Relaxed point defects in InSiAs (Imm2)

Each is one defect in a periodic cell, named by the atoms that it adds and removes. Nearby atoms may have rearranged, and its site needn't be the most stable one. Unless it was free, the lattice is the bulk crystal's, which may come from another functional.

One interstitial As atom (As17In16Si16, charge +2, atomic moments summing to 0.5 μB), loosely relaxed in r2SCAN+rVV10:
49
Lattice="8.1587 0 -5.9422 -8.1587 0 -5.9422 0 12.4255 0" pbc="T T T"
As 0.02 8.061 -10.68
As 0.013 4.206 -10.621
Si 0.015 12.325 -10.168
In -2.009 4.306 -8.981
In 2.037 4.307 -8.983
In -2.071 8.074 -8.954
In 2.108 8.064 -8.955
Si -2.102 0.12 -8.947
Si 2.132 0.112 -8.948
As 0.014 10.192 -8.718
As -2.009 2.042 -7.612
As 2.04 2.039 -7.619
As -2.175 10.572 -7.559
As 2.212 10.56 -7.563
Si -6.09 6.16 -7.284
Si 6.121 6.16 -7.283
Si -2.013 6.192 -7.239
Si 2.05 6.187 -7.233
In -4.059 1.993 -6.006
In 0.019 1.984 -5.971
In 4.091 1.992 -6.013
Si -4.067 6.179 -6.022
Si 0.017 6.196 -5.99
Si 4.105 6.177 -6.014
In -4.247 10.469 -5.784
In 0.024 10.475 -5.784
In 4.284 10.472 -5.785
As -4.07 4.262 -4.656
As 4.098 4.255 -4.653
As -4.042 8.116 -4.665
As 4.077 8.119 -4.662
As 0.012 4.263 -4.64
As 0.017 8.124 -4.627
Si -4.024 0.099 -4.283
Si 0.018 0.08 -4.251
Si 4.056 0.104 -4.284
Si -2.02 0.02 -3.016
Si 2.052 0.023 -3.014
In -2.036 4.234 -3.02
In 2.06 4.231 -3.021
In -2.027 8.113 -2.99
In 2.061 8.112 -2.991
As -2.013 1.949 -1.674
As 2.049 1.949 -1.671
As -2.063 10.455 -1.741
As 2.1 10.454 -1.74
Si 0.017 6.09 -0.149
In 0.018 10.419 -0.141
In 0.016 1.886 -0.021

One interstitial As atom (As17In16Si16, charge -2, atomic moments summing to 0.4 μB), loosely relaxed in r2SCAN+rVV10:
49
Lattice="8.1587 0 -5.9422 -8.1587 0 -5.9422 0 12.4255 0" pbc="T T T"
As 0.033 8.232 -10.775
As -0.031 4.084 -10.733
Si -0.258 0.97 -9.605
As 0.553 11.177 -9.622
In 1.976 8.13 -8.963
In -1.979 4.198 -8.945
In 1.893 4.196 -8.928
In -1.838 8.13 -8.916
Si -2.278 0.213 -8.791
Si 2.478 12.06 -8.727
As 1.872 1.765 -7.743
As -1.981 10.52 -7.657
As -2.302 2.063 -7.343
Si -6.158 6.174 -7.252
Si 2.015 6.16 -7.254
Si 6.145 6.162 -7.26
As 2.388 10.218 -7.271
Si -2.004 6.171 -7.25
In 3.938 1.906 -6.068
In -0.079 1.889 -5.951
Si 4.097 6.128 -6.021
Si -4.097 6.212 -6.033
Si 0.005 6.165 -5.951
In -4 10.397 -6.01
In 0.081 10.465 -6.005
In -4.334 1.993 -5.728
In 4.381 10.335 -5.633
As 4.101 4.178 -4.663
As 0.054 4.205 -4.626
As -4.159 4.344 -4.574
As -4.077 8.132 -4.64
As -0.022 8.145 -4.645
As 4.185 7.963 -4.525
Si 4.07 0.06 -4.279
Si -3.957 12.312 -4.306
Si 0.04 12.372 -4.258
Si -1.988 12.383 -3.062
Si 2.079 12.403 -3.07
In 2.101 4.203 -2.958
In -2.029 4.275 -3.05
In -2.048 8.146 -2.954
In 2.033 8.073 -3.028
As -2.216 1.954 -1.844
As 2.209 10.412 -1.824
As 1.974 1.892 -1.673
As -1.999 10.456 -1.666
In 0.188 10.951 -0.299
In -0.224 1.546 -0.233
Si -0.016 6.158 -0.014

In in place of one Si atom (As16In17Si15, charge +1, atomic moments summing to 1.1 μB), relaxed in r2SCAN+rVV10:
48
Lattice="8.1587 0 -5.9422 -8.1587 0 -5.9422 0 12.4255 0" pbc="T T T"
As -0.002 4.273 -10.539
As 0.005 8.148 -10.539
In 0.002 0.002 -10.17
Si -2.255 0.004 -8.904
In -2.047 4.268 -8.896
In 2.046 4.263 -8.895
In 2.05 8.148 -8.896
In -2.043 8.154 -8.896
Si 2.258 12.416 -8.904
As 2.059 1.948 -7.599
As -2.06 1.957 -7.595
As -2.054 10.47 -7.602
As 2.063 10.461 -7.597
Si -6.128 6.208 -7.229
Si -2.033 6.211 -7.219
Si 2.036 6.206 -7.218
Si 6.131 6.208 -7.229
In 0.001 1.928 -5.962
Si -4.084 6.21 -5.977
Si 0.001 6.21 -5.959
Si 4.088 6.208 -5.977
In 0.002 10.489 -5.963
In -4.065 1.977 -5.903
In 4.065 1.977 -5.908
In -4.061 10.442 -5.911
In 4.068 10.44 -5.906
As 0.002 4.242 -4.639
As -4.092 4.278 -4.616
As 4.091 4.276 -4.617
As -4.087 8.143 -4.617
As 4.094 8.139 -4.617
As 0.001 8.176 -4.638
Si -3.972 12.419 -4.279
Si 0.002 12.42 -4.263
Si 3.976 12.422 -4.28
In -2.033 4.282 -2.99
In 2.034 4.279 -2.988
In -2.03 8.138 -2.987
In 2.036 8.135 -2.989
Si -1.995 12.42 -3.01
Si 1.998 12.423 -3.01
As -2.107 1.95 -1.684
As 2.109 1.949 -1.682
As -2.103 10.468 -1.681
As 2.109 10.468 -1.684
In 0 2.135 -0.184
In 0.004 10.289 -0.18
Si 0.002 6.21 -0.018

In in place of one Si atom (As16In17Si15, charge +3), relaxed in r2SCAN+rVV10:
48
Lattice="8.1587 0 -5.9422 -8.1587 0 -5.9422 0 12.4255 0" pbc="T T T"
Si 0 6.19 -11.874
As -0.008 4.277 -10.459
As 0.008 8.102 -10.457
In 0.001 12.392 -10.021
Si -2.372 0.004 -8.917
In -2.089 4.273 -8.867
In 2.074 4.256 -8.863
In -2.075 8.121 -8.861
In 2.089 8.102 -8.866
Si 2.375 12.373 -8.915
As 2.013 1.9 -7.653
As -2.012 10.477 -7.653
As -2.033 1.938 -7.628
As 2.033 10.438 -7.628
Si -6.126 6.189 -7.179
Si -2.034 6.194 -7.175
Si 2.034 6.181 -7.175
Si 6.126 6.188 -7.179
In -0.003 1.902 -5.938
In -4.005 1.981 -5.88
In 3.996 1.969 -5.903
Si -4.075 6.194 -5.937
Si 0 6.188 -5.917
Si 4.074 6.184 -5.936
In -3.993 10.406 -5.902
In 4.007 10.396 -5.879
In 0.003 10.477 -5.939
As 0.004 4.208 -4.611
As 4.071 4.243 -4.595
As -4.082 4.26 -4.587
As -4.071 8.133 -4.593
As 4.083 8.118 -4.586
As -0.004 8.169 -4.612
Si -3.878 12.398 -4.293
Si 3.879 12.404 -4.293
Si 0 12.401 -4.233
In -2.025 4.28 -2.956
In 2.025 8.097 -2.957
Si -1.959 12.396 -2.955
Si 1.96 12.406 -2.955
In 2.028 4.268 -2.945
In -2.026 8.111 -2.945
As -2.146 1.913 -1.634
As 2.133 1.909 -1.613
As -2.131 10.468 -1.613
As 2.148 10.464 -1.634
In -0.015 2.321 -0.272
In 0.016 10.055 -0.273

In in place of one Si atom (As16In17Si15, charge +5), relaxed in r2SCAN+rVV10:
48
Lattice="8.1587 0 -5.9422 -8.1587 0 -5.9422 0 12.4255 0" pbc="T T T"
As -0.009 4.299 -10.501
As 0.012 8.117 -10.5
In -0.002 0.009 -9.887
In 2.093 4.315 -8.959
In -2.092 8.104 -8.959
In -2.105 4.309 -8.948
In 2.108 8.112 -8.947
Si 2.539 0.004 -8.771
Si -2.541 12.415 -8.769
As -1.979 1.961 -7.692
As 1.988 1.977 -7.692
As -1.981 10.443 -7.695
As 1.984 10.458 -7.691
Si -6.133 6.206 -7.21
Si -2.033 6.209 -7.23
Si 2.038 6.209 -7.231
Si 6.137 6.211 -7.21
Si -4.071 6.22 -6.009
Si 0.003 6.209 -5.986
Si 4.075 6.198 -6.009
In 0.001 1.933 -5.897
In -4.03 2.039 -5.89
In 4.031 2.021 -5.889
In -4.026 10.398 -5.891
In 4.034 10.379 -5.889
In 0.004 10.486 -5.898
As -0.001 4.253 -4.655
As 0.004 8.165 -4.656
As -4.03 4.317 -4.631
As 4.027 4.299 -4.625
As -4.025 8.12 -4.626
As 4.032 8.101 -4.631
Si -3.859 0.005 -4.352
Si 3.86 12.413 -4.352
Si 0 12.422 -4.227
In -2.001 4.308 -2.977
In 1.997 4.3 -2.977
In -1.993 8.116 -2.979
In 2.003 8.108 -2.978
Si -1.966 12.422 -2.95
Si 1.966 12.42 -2.951
As -2.145 1.948 -1.65
As 2.15 1.947 -1.653
As -2.146 10.469 -1.653
As 2.15 10.468 -1.652
In 0.006 2.321 -0.29
In 0.001 10.09 -0.293
Si 0.002 6.208 -0.033

In in place of one Si atom (As16In17Si15, charge +2, atomic moments summing to 0.5 μB), relaxed in r2SCAN+rVV10:
48
Lattice="8.1587 0 -5.9422 -8.1587 0 -5.9422 0 12.4255 0" pbc="T T T"
As -0.003 4.296 -10.518
As 0.005 8.135 -10.497
In 0.002 0.116 -10.124
In 2.059 4.249 -8.896
In -2.063 4.255 -8.899
In -2.066 8.119 -8.886
In 2.072 8.115 -8.886
Si -2.308 12.363 -8.932
Si 2.31 12.359 -8.934
As -2.027 1.909 -7.655
As 2.038 1.902 -7.652
As -2.047 10.437 -7.616
As 2.049 10.432 -7.617
Si -6.124 6.228 -7.214
Si -2.034 6.186 -7.208
Si 2.036 6.185 -7.208
Si 6.128 6.231 -7.215
In 0.005 1.918 -5.968
Si -4.078 6.205 -5.966
Si 4.081 6.204 -5.968
In 0.001 10.486 -5.961
In -4.04 1.973 -5.934
In 4.056 1.974 -5.939
Si 0.001 6.206 -5.949
In -4.012 10.423 -5.892
In 4.009 10.422 -5.887
As 0.004 4.234 -4.643
As -4.088 4.264 -4.627
As 4.083 4.261 -4.628
As -4.079 8.138 -4.605
As 4.086 8.134 -4.606
As -0.002 8.183 -4.628
Si -3.921 12.419 -4.296
Si 0.002 12.421 -4.261
Si 3.926 12.423 -4.297
Si -1.973 0.04 -2.991
Si 1.977 0.039 -2.993
In -2.033 4.329 -3.006
In 2.035 4.313 -2.994
In -2.027 8.17 -2.957
In 2.029 8.156 -2.966
As -2.106 2 -1.69
As 2.112 1.987 -1.677
As -2.134 10.535 -1.635
As 2.134 10.525 -1.645
In 0.004 10.137 -0.262
In -0.002 2.202 -0.197
Si 0.002 6.22 -0.018

In in place of one Si atom (As16In17Si15, charge +4, atomic moments summing to 0.6 μB), relaxed in r2SCAN+rVV10:
48
Lattice="8.1587 0 -5.9422 -8.1587 0 -5.9422 0 12.4255 0" pbc="T T T"
As -0.008 4.279 -10.468
As 0.009 8.098 -10.467
In 0.001 12.397 -9.977
In -2.095 4.28 -8.894
In 2.081 4.272 -8.893
In -2.08 8.105 -8.891
In 2.095 8.096 -8.892
Si -2.422 12.412 -8.855
Si 2.423 12.39 -8.854
As 2.003 1.928 -7.655
As -2 10.45 -7.655
As -2.01 1.941 -7.644
As 2.012 10.435 -7.643
Si -6.13 6.188 -7.181
Si -2.034 6.189 -7.187
Si 2.034 6.186 -7.186
Si 6.129 6.188 -7.18
Si -4.074 6.196 -5.958
Si 4.074 6.181 -5.957
In -0.003 1.911 -5.905
In -4.015 1.997 -5.872
In 4.008 1.981 -5.883
Si 0 6.189 -5.934
In -4.005 10.394 -5.883
In 4.017 10.38 -5.871
In 0.004 10.466 -5.903
As 0.002 4.22 -4.615
As -4.062 4.276 -4.596
As 4.053 4.258 -4.599
As -4.053 8.117 -4.598
As 4.063 8.101 -4.596
As -0.002 8.156 -4.613
Si -3.872 12.403 -4.306
Si 3.873 12.399 -4.305
Si 0.001 12.402 -4.218
In -2.019 4.286 -2.955
In 2.02 8.092 -2.953
In 2.018 4.276 -2.949
In -2.019 8.102 -2.947
Si -1.964 12.399 -2.94
Si 1.965 12.406 -2.939
As -2.151 1.921 -1.63
As 2.143 1.92 -1.619
As -2.142 10.459 -1.62
As 2.153 10.458 -1.63
In -0.007 2.32 -0.277
In 0.008 10.053 -0.281
Si 0 6.188 0

In in place of one As atom (As15In17Si16, charge +2), relaxed in r2SCAN+rVV10:
48
Lattice="8.1587 0 -5.9422 -8.1587 0 -5.9422 0 12.4255 0" pbc="T T T"
In -0.06 4.344 -10.84
As -0.031 8.414 -10.558
Si -0.018 12.369 -10.19
In -2.078 8.192 -8.955
In 2.017 8.19 -8.957
Si -2.069 12.361 -8.979
Si 2.029 12.361 -8.975
In -2.28 4.183 -8.71
In 2.229 4.174 -8.723
As -2.045 1.858 -7.595
As 2.01 1.858 -7.589
As -2.073 10.454 -7.596
As 2.028 10.45 -7.596
Si 6.1 6.246 -7.26
Si 1.987 6.265 -7.255
Si -6.169 6.236 -7.248
Si -2.056 6.273 -7.243
In -4.138 1.916 -5.968
In 4.106 1.919 -5.966
Si -4.137 6.236 -5.988
Si -0.03 6.202 -5.981
Si 4.07 6.233 -5.997
In -4.115 10.483 -5.971
In -0.023 10.462 -5.967
In 4.064 10.477 -5.967
In -0.02 1.908 -5.922
As -0.024 4.245 -4.673
As -4.126 4.252 -4.674
As 4.08 4.255 -4.672
As -0.02 8.146 -4.655
As -4.114 8.18 -4.659
As 4.054 8.172 -4.657
Si -4.101 12.404 -4.282
Si -0.023 12.383 -4.273
Si 4.063 12.403 -4.287
In -2.031 4.256 -2.979
In 1.981 4.257 -2.976
In -2.07 8.182 -3.043
In 2.019 8.175 -3.028
Si -2.068 12.397 -3.037
Si 2.026 12.394 -3.047
As -2.043 1.931 -1.691
As 2.015 1.923 -1.7
As -2.085 10.467 -1.69
As 2.035 10.469 -1.695
Si -0.04 6.589 -0.068
In -0.024 10.587 -0.121
In -0.007 1.783 -0.02

In in place of one As atom (As15In17Si16, charge +4), relaxed in r2SCAN+rVV10:
48
Lattice="8.1587 0 -5.9422 -8.1587 0 -5.9422 0 12.4255 0" pbc="T T T"
In -0.049 4.42 -10.961
As 0.008 8.339 -10.556
Si -0.001 0.042 -10.122
In -2.045 8.177 -8.924
In 2.049 8.175 -8.919
Si -2.067 12.38 -8.935
Si 2.065 12.37 -8.936
In -2.236 4.161 -8.682
In 2.23 4.175 -8.709
As 2.024 1.867 -7.568
As -2.026 10.445 -7.594
As 2.027 10.445 -7.588
As -2.024 1.859 -7.546
Si -6.071 6.183 -7.251
Si 6.099 6.174 -7.24
Si -2.001 6.261 -7.224
Si 2.004 6.254 -7.228
Si 4.066 6.24 -5.958
In -4.095 1.907 -5.912
In 0.009 1.867 -5.891
In 4.077 1.907 -5.909
Si -4.061 6.238 -5.946
Si 0.003 6.189 -5.944
In -4.034 10.469 -5.929
In -0.002 10.458 -5.93
In 4.039 10.484 -5.937
As 0.006 4.216 -4.669
As -4.126 4.253 -4.661
As 4.144 4.253 -4.669
As 0.019 8.133 -4.621
As -4.091 8.167 -4.614
As 4.109 8.175 -4.633
Si -4.074 12.39 -4.246
Si 0 12.363 -4.223
Si 4.071 12.393 -4.239
In -2.014 4.239 -3.021
In 2.026 4.242 -3.025
In -2.016 8.232 -3.009
In 2.053 8.211 -3.009
Si -2.04 12.395 -2.991
Si 2.034 12.383 -2.983
As -2.094 1.954 -1.672
As 2.083 1.956 -1.679
As -2.058 10.475 -1.615
As 2.063 10.459 -1.613
Si 0.015 6.77 -0.35
In -0.005 1.675 -0.145
In 0.003 10.599 -0.031

In in place of one As atom (As15In17Si16, charge -2), loosely relaxed in r2SCAN+rVV10:
48
Lattice="8.1587 0 -5.9422 -8.1587 0 -5.9422 0 12.4255 0" pbc="T T T"
In 0.006 10.509 -11.869
In -0.001 4.25 -10.637
As -0.002 8.21 -10.606
Si 0.005 0.002 -10.203
In -2.018 4.231 -8.87
In 2.014 4.227 -8.867
In -1.998 8.106 -8.9
In 1.997 8.105 -8.903
Si -2.017 12.408 -8.914
Si 2.024 12.406 -8.912
As -2.033 10.441 -7.587
As 2.042 10.438 -7.585
As -2.094 1.914 -7.537
As 2.099 1.91 -7.537
Si -6.108 6.265 -7.273
Si 6.11 6.264 -7.273
Si -2.072 6.175 -7.192
Si 2.075 6.176 -7.192
In 0.002 1.951 -5.964
Si -4.096 6.228 -5.954
Si 0.002 6.199 -5.966
Si 4.1 6.23 -5.955
In -4.11 10.49 -5.983
In 4.119 10.49 -5.982
In -4.142 1.969 -5.903
In 4.147 1.97 -5.905
In 0.004 10.459 -5.93
As 0.002 4.249 -4.618
As -4.066 4.283 -4.593
As 4.064 4.283 -4.596
As -4.141 8.198 -4.641
As 0 8.15 -4.612
As 4.144 8.197 -4.641
Si 0.002 0.006 -4.285
Si -4.125 12.408 -4.272
Si 4.13 12.41 -4.272
Si 2.07 -0.001 -3.053
Si -2.065 12.423 -3.052
In -2.032 4.271 -2.964
In 2.034 4.27 -2.963
In -2.096 8.179 -3.015
In 2.098 8.178 -3.017
As -2.035 1.915 -1.701
As 2.042 1.915 -1.7
As -2.011 10.49 -1.692
As 2.019 10.489 -1.694
Si 0.001 6.316 -0.117
In 0.004 1.911 -0.046

In in place of one As atom (As15In17Si16, charge +1, atomic moments summing to 0.5 μB), loosely relaxed in r2SCAN+rVV10:
48
Lattice="8.1587 0 -5.9422 -8.1587 0 -5.9422 0 12.4255 0" pbc="T T T"
In -0.022 4.286 -10.779
As -0.034 8.299 -10.598
Si -0.015 12.387 -10.211
Si -2.057 12.373 -8.972
Si 2.022 12.375 -8.969
In -2.06 8.163 -8.949
In 1.993 8.16 -8.948
In -2.111 4.192 -8.691
In 2.054 4.175 -8.695
As -2.06 1.853 -7.56
As -2.065 10.448 -7.607
As 2.02 10.445 -7.609
As 2.037 1.849 -7.548
Si -6.158 6.259 -7.301
Si 6.076 6.272 -7.315
Si -2.072 6.267 -7.199
Si 2 6.256 -7.207
Si -4.166 6.238 -5.984
Si 4.092 6.235 -5.989
In -4.122 10.495 -5.993
In -0.022 10.469 -5.972
In 4.073 10.487 -5.994
In -4.156 1.944 -5.948
In -0.015 1.92 -5.92
In 4.131 1.943 -5.938
Si -0.033 6.229 -5.95
As -0.028 4.255 -4.653
As -4.152 8.201 -4.672
As 4.081 8.194 -4.668
As -4.221 4.27 -4.642
As 4.169 4.273 -4.642
As -0.028 8.179 -4.633
Si -4.11 12.406 -4.288
Si -0.02 12.393 -4.279
Si 4.077 12.399 -4.292
In -2.11 8.204 -3.053
Si -2.07 12.404 -3.051
Si 2.035 12.398 -3.059
In -2.086 4.262 -2.996
In 2.031 4.263 -2.997
In 2.043 8.197 -3.04
As -2.056 1.931 -1.715
As 2.032 1.923 -1.726
As -2.066 10.48 -1.698
As 2.019 10.48 -1.697
In -0.004 1.8 -0.077
Si -0.049 6.455 -0.128
In -0.024 10.535 -0.072

In in place of one As atom (As15In17Si16, charge -1, atomic moments summing to 0.5 μB), loosely relaxed in r2SCAN+rVV10:
48
Lattice="8.1587 0 -5.9422 -8.1587 0 -5.9422 0 12.4255 0" pbc="T T T"
In 0 4.236 -10.707
As -0.006 8.215 -10.604
Si 0.009 12.419 -10.215
In -2.009 8.123 -8.908
In 2.001 8.121 -8.912
Si -2.017 12.401 -8.935
Si 2.03 12.4 -8.93
In -1.949 4.228 -8.755
In 1.947 4.217 -8.753
As -2.034 10.446 -7.594
As 2.044 10.441 -7.594
As -2.073 1.89 -7.529
As 2.089 1.887 -7.522
Si -6.112 6.262 -7.293
Si 6.101 6.264 -7.298
Si -2.064 6.219 -7.162
Si 2.055 6.217 -7.167
Si -4.126 6.228 -5.952
Si 4.117 6.228 -5.955
In -4.106 10.493 -5.987
In 4.116 10.49 -5.988
In 0.005 1.936 -5.935
In -4.145 1.967 -5.91
In 4.162 1.967 -5.908
Si -0.003 6.225 -5.932
In -8.153 10.504 -5.94
In 0.005 10.467 -5.946
As -4.177 4.281 -4.587
As 0.001 4.253 -4.616
As 4.177 4.282 -4.588
As -4.143 8.203 -4.646
As -0.002 8.178 -4.603
As 4.138 8.2 -4.646
Si -4.113 12.405 -4.276
Si 0.005 12.414 -4.277
Si 4.124 12.403 -4.278
Si -2.06 12.411 -3.053
Si 2.071 12.408 -3.055
In -2.07 4.262 -2.983
In 2.072 4.264 -2.982
In -2.098 8.193 -3.022
In 2.093 8.19 -3.021
As -2.038 1.915 -1.714
As 2.058 1.912 -1.72
As -2.015 10.486 -1.689
As 2.026 10.484 -1.688
In 0.014 1.869 -0.089
Si -0.009 6.34 -0.135

Si in place of one As atom (As15In16Si17, charge +3), loosely relaxed in r2SCAN+rVV10:
48
Lattice="8.1587 0 -5.9422 -8.1587 0 -5.9422 0 12.4255 0" pbc="T T T"
Si -0.795 4.482 -11.183
As -0.02 8.401 -10.548
Si -0.019 0.094 -10.225
Si -2.062 12.423 -8.978
Si 2.024 12.407 -8.986
In -2.063 8.205 -8.928
In 2.026 8.219 -8.937
In 2.214 4.202 -8.762
In -2.052 4.275 -8.751
As -2.053 1.931 -7.612
As 1.977 1.892 -7.597
As -2.062 10.488 -7.614
As 2.021 10.486 -7.609
Si 1.96 6.273 -7.275
Si 6.135 6.039 -7.194
Si -6.111 6.206 -7.214
Si -2.052 6.294 -7.2
In -4.113 1.874 -5.954
In 4.088 1.887 -6.02
In 8.076 2.039 -5.98
Si -0.019 6.195 -5.959
Si 4.037 6.248 -6.033
In -4.089 10.435 -5.952
In -0.022 10.456 -5.973
In -0.039 1.879 -5.911
Si -4.096 6.217 -5.93
In 4.034 10.486 -5.944
As -4.117 4.211 -4.674
As 0.081 4.225 -4.666
As 4.225 4.252 -4.748
As -4.063 8.135 -4.577
As 0.035 8.133 -4.63
As 4.078 8.159 -4.648
Si -0.017 12.347 -4.26
Si -4.098 12.365 -4.284
Si 4.055 12.424 -4.271
Si -2.071 12.307 -3.054
In -2.006 4.144 -3.047
In -1.975 8.164 -2.995
In 2.052 8.169 -2.997
Si 2.02 12.388 -3.013
In 2.089 4.221 -2.941
As -2.058 1.842 -1.745
As 2.021 1.924 -1.661
As 2.038 10.446 -1.661
As -2.075 10.422 -1.628
In -0.007 10.637 -0.072
Si 0.023 6.541 -0.026

As in place of one In atom (As17In15Si16, charge -2), loosely relaxed in r2SCAN+rVV10:
48
Lattice="8.1587 0 -5.9422 -8.1587 0 -5.9422 0 12.4255 0" pbc="T T T"
Si -0.003 6.251 -11.837
As -0.287 2.448 -11.345
As -0.02 8.348 -10.646
Si -0.017 0.356 -10.183
As 0.025 4.598 -10.095
Si -2.043 0.027 -8.954
Si 2.038 0.063 -8.974
In -2.007 8.176 -8.916
In 1.98 8.164 -8.93
In 2.242 4.248 -8.766
In -2.215 4.276 -8.797
As 2.022 10.492 -7.652
As -2.042 10.485 -7.605
As -2.144 1.945 -7.545
As 2.166 1.932 -7.512
Si -6.135 6.128 -7.209
Si 6.114 6.103 -7.197
Si -2.092 6.248 -7.18
Si 2.072 6.249 -7.183
In -4.342 1.903 -6.06
In -0.003 1.948 -5.987
In 4.407 1.92 -5.992
Si -0.008 6.166 -5.974
In -4.166 10.436 -6.02
In 0.01 10.411 -5.975
In 4.121 10.464 -6.032
Si -4.11 6.214 -5.902
Si 4.08 6.214 -5.892
As -4.057 4.188 -4.648
As 0 4.237 -4.619
As 4.025 4.206 -4.612
As -0.009 8.11 -4.631
As -4.099 8.166 -4.584
As 4.088 8.186 -4.6
Si -4.148 12.397 -4.369
Si 0.014 12.366 -4.381
Si 4.132 12.388 -4.341
Si 2.081 0.009 -3.157
Si -2.081 12.375 -3.218
In 2.022 8.085 -2.959
In -2.033 4.093 -2.937
In 1.998 4.07 -2.882
In -2.03 8.08 -2.936
As -1.768 1.742 -1.752
As -2.018 10.469 -1.773
As 1.998 10.47 -1.783
As 1.652 1.759 -1.615
In -0.001 10.827 -0.085

As in place of one In atom (As17In15Si16, charge -1, atomic moments summing to 0.4 μB), loosely relaxed in r2SCAN+rVV10:
48
Lattice="8.1587 0 -5.9422 -8.1587 0 -5.9422 0 12.4255 0" pbc="T T T"
Si 0.003 6.216 -11.842
As -0.076 2.31 -11.577
As -0.008 8.277 -10.615
Si -0.02 0.249 -10.231
As 0.036 4.478 -10.194
Si 2.015 0.046 -8.982
Si -2.058 0.057 -8.972
In -2.014 8.185 -8.911
In 2.007 8.177 -8.919
In -2.159 4.293 -8.816
In 2.204 4.291 -8.78
As 2.08 1.948 -7.563
As -2.117 1.964 -7.56
As -2.039 10.511 -7.632
As 2.009 10.504 -7.637
Si -6.127 6.143 -7.204
Si 6.124 6.126 -7.196
Si -2.072 6.257 -7.189
Si 2.073 6.264 -7.177
In -4.249 1.925 -6.001
In 4.222 1.912 -6.019
In -0.017 1.954 -5.957
Si -0.004 6.191 -5.966
In -0.01 10.448 -5.968
In -4.136 10.451 -6.016
In 4.084 10.468 -5.992
Si -4.096 6.218 -5.917
Si 4.092 6.221 -5.903
As -4.054 4.22 -4.625
As 4.063 4.211 -4.624
As 0.001 4.253 -4.614
As -0.012 8.14 -4.629
As -4.087 8.173 -4.598
As 4.082 8.18 -4.59
Si -4.141 12.394 -4.34
Si -0.024 12.388 -4.331
Si 4.079 12.419 -4.311
Si -2.101 12.368 -3.138
Si 2.029 12.401 -3.094
In 2.016 8.092 -2.959
In -2.027 4.13 -2.928
In 2.028 4.144 -2.927
In -2.033 8.085 -2.943
As -1.871 1.78 -1.698
As -2.052 10.449 -1.732
As 1.993 10.45 -1.734
As 1.801 1.826 -1.633
In -0.028 10.675 -0.056

As in place of one Si atom (As17In16Si15, charge -1), relaxed in r2SCAN+rVV10:
48
Lattice="8.1587 0 -5.9422 -8.1587 0 -5.9422 0 12.4255 0" pbc="T T T"
Si 0.001 6.182 -11.879
In -0.01 1.54 -11.635
As 0.004 8.207 -10.668
As -0.007 4.16 -10.647
As 0 11.442 -9.524
In -1.998 4.284 -8.96
In 1.986 4.286 -8.966
In -1.971 8.157 -8.917
In 1.977 8.154 -8.915
Si -2.148 12.384 -8.838
Si 2.149 12.374 -8.838
As -2.036 1.968 -7.611
As 2.032 1.966 -7.622
As -2.136 10.415 -7.483
As 2.142 10.409 -7.479
Si -6.13 6.209 -7.234
Si -2.023 6.206 -7.237
Si 2.025 6.202 -7.235
Si 6.131 6.211 -7.233
In 0.003 1.944 -5.952
In -4.14 1.976 -6.02
In 4.135 1.976 -6.029
Si -4.082 6.22 -5.985
Si 0.001 6.195 -5.96
Si 4.084 6.212 -5.984
In 0.001 10.453 -5.937
In 4.165 10.45 -5.839
In -4.157 10.453 -5.843
As -4.087 4.271 -4.643
As -0.001 4.253 -4.622
As 4.078 4.263 -4.642
As -4.101 8.132 -4.581
As 4.108 8.126 -4.583
As 0.002 8.151 -4.611
Si -4.086 0.063 -4.282
Si 4.088 0.068 -4.284
Si 0.002 12.418 -4.28
Si -2.054 0.077 -3.041
Si 2.059 0.074 -3.045
In -2.058 4.263 -2.984
In 2.052 4.255 -2.976
In 2.039 8.167 -2.952
In -2.034 8.175 -2.947
As -1.953 1.979 -1.675
As 1.95 1.968 -1.669
As -2.07 10.543 -1.704
As 2.079 10.536 -1.709
In 0.007 10.622 -0.14

As in place of one Si atom (As17In16Si15, charge -3), loosely relaxed in r2SCAN+rVV10:
48
Lattice="8.1587 0 -5.9422 -8.1587 0 -5.9422 0 12.4255 0" pbc="T T T"
In 0.129 1.394 -11.31
As 0.038 8.14 -10.693
As 0 4.139 -10.635
As -0.203 11.114 -9.58
Si 1.867 0.202 -9.201
In -1.967 4.279 -8.921
In 1.977 4.3 -8.927
In -1.941 8.239 -8.919
In 1.976 8.241 -8.852
Si -2.124 12.341 -8.946
As -1.973 1.926 -7.634
As 2.045 1.994 -7.591
As 2.091 10.613 -7.614
As -2.201 10.454 -7.412
Si -6.099 6.176 -7.26
Si -2.003 6.247 -7.237
Si 2.042 6.239 -7.219
Si 6.144 6.18 -7.243
In -4.102 1.954 -6.067
In 4.186 1.976 -6.057
Si -8.126 6.132 -5.964
Si -4.07 6.221 -5.979
Si 4.106 6.219 -5.956
In 0.023 10.486 -5.973
In 0.043 1.961 -5.901
Si 0.016 6.221 -5.937
In 4.07 10.482 -5.89
In -4.169 10.503 -5.712
As -4.107 4.257 -4.653
As 4.118 4.25 -4.63
As -0.017 4.283 -4.591
As -4.12 8.122 -4.561
As 0.019 8.188 -4.604
As 4.124 8.161 -4.59
Si 4.096 0.084 -4.306
Si 0.025 12.397 -4.261
Si -4.112 0.154 -4.232
Si -2.041 0.092 -3.07
Si 2.08 0.063 -3.049
In -2.097 4.179 -2.956
In 2.067 4.194 -2.978
In -2.036 8.152 -2.957
In 2.066 8.172 -2.944
As -2.141 10.524 -1.754
As 2.116 10.529 -1.683
As -1.801 1.931 -1.6
As 1.902 1.926 -1.621
In -0.058 10.583 -0.229
